Relaxed structures: Fm-3m SrS(100) on Fm-3m GeTe(100)

1 cell of SrS(100) on 1 of GeTe(100), with [01-1] along [011]; the film is strained by −1.3% and −1.3% in the plane and +0.7% along its normal. The learned potential PET-MAD placed the film on the substrate, for up to three pairs of terminations. DFT then relaxed up to 6 Å on each side of the interface, with the rest of the substrate held and the rest of the film rigid, and the same atoms of each slab alone.

The interface (8 Ge, 6 S, 6 Sr and 8 Te atoms), relaxed in r2SCAN+rVV10:
28
Lattice="4.2036 0 0 0 4.2036 0 0 0 53.76" pbc="T T F"
Te 0.001 4.084 7.335
Ge 2.103 2.269 7.507
Ge 4.2 0.091 10.17
Te 2.103 2.001 10.289
Te 0 0 13.312
Ge 2.102 2.102 13.312
Ge 0 0 16.284
Te 2.102 2.102 16.284
Te 0 0 19.256
Ge 2.102 2.102 19.256
Ge 0 0 22.229
Te 2.102 2.102 22.229
Ge 2.093 2.209 25.196
Te 4.199 4.147 25.245
Te 2.096 2.01 28.097
Ge 4.189 0.107 28.204
S 4.177 0.136 31.286
Sr 2.075 2.239 31.357
Sr 4.174 0.134 34.33
S 2.072 2.235 34.344
S 4.173 0.132 37.353
Sr 2.071 2.233 37.353
Sr 4.173 0.132 40.386
S 2.071 2.233 40.386
S 4.177 0.136 43.403
Sr 2.075 2.237 43.419
Sr 4.178 0.135 46.375
S 2.076 2.237 46.418

The strained slab of Fm-3m SrS(100) alone (6 S and 6 Sr atoms), relaxed in r2SCAN+rVV10:
12
Lattice="4.2036 0 0 0 4.2036 0 0 0 28.8" pbc="T T F"
S 4.171 0.131 6.85
Sr 2.07 2.231 6.894
Sr 4.169 0.129 9.851
S 2.066 2.231 9.87
S 4.168 0.125 12.885
Sr 2.067 2.227 12.885
Sr 4.168 0.125 15.918
S 2.067 2.227 15.918
S 4.172 0.13 18.935
Sr 2.071 2.23 18.951
Sr 4.173 0.128 21.907
S 2.071 2.231 21.95
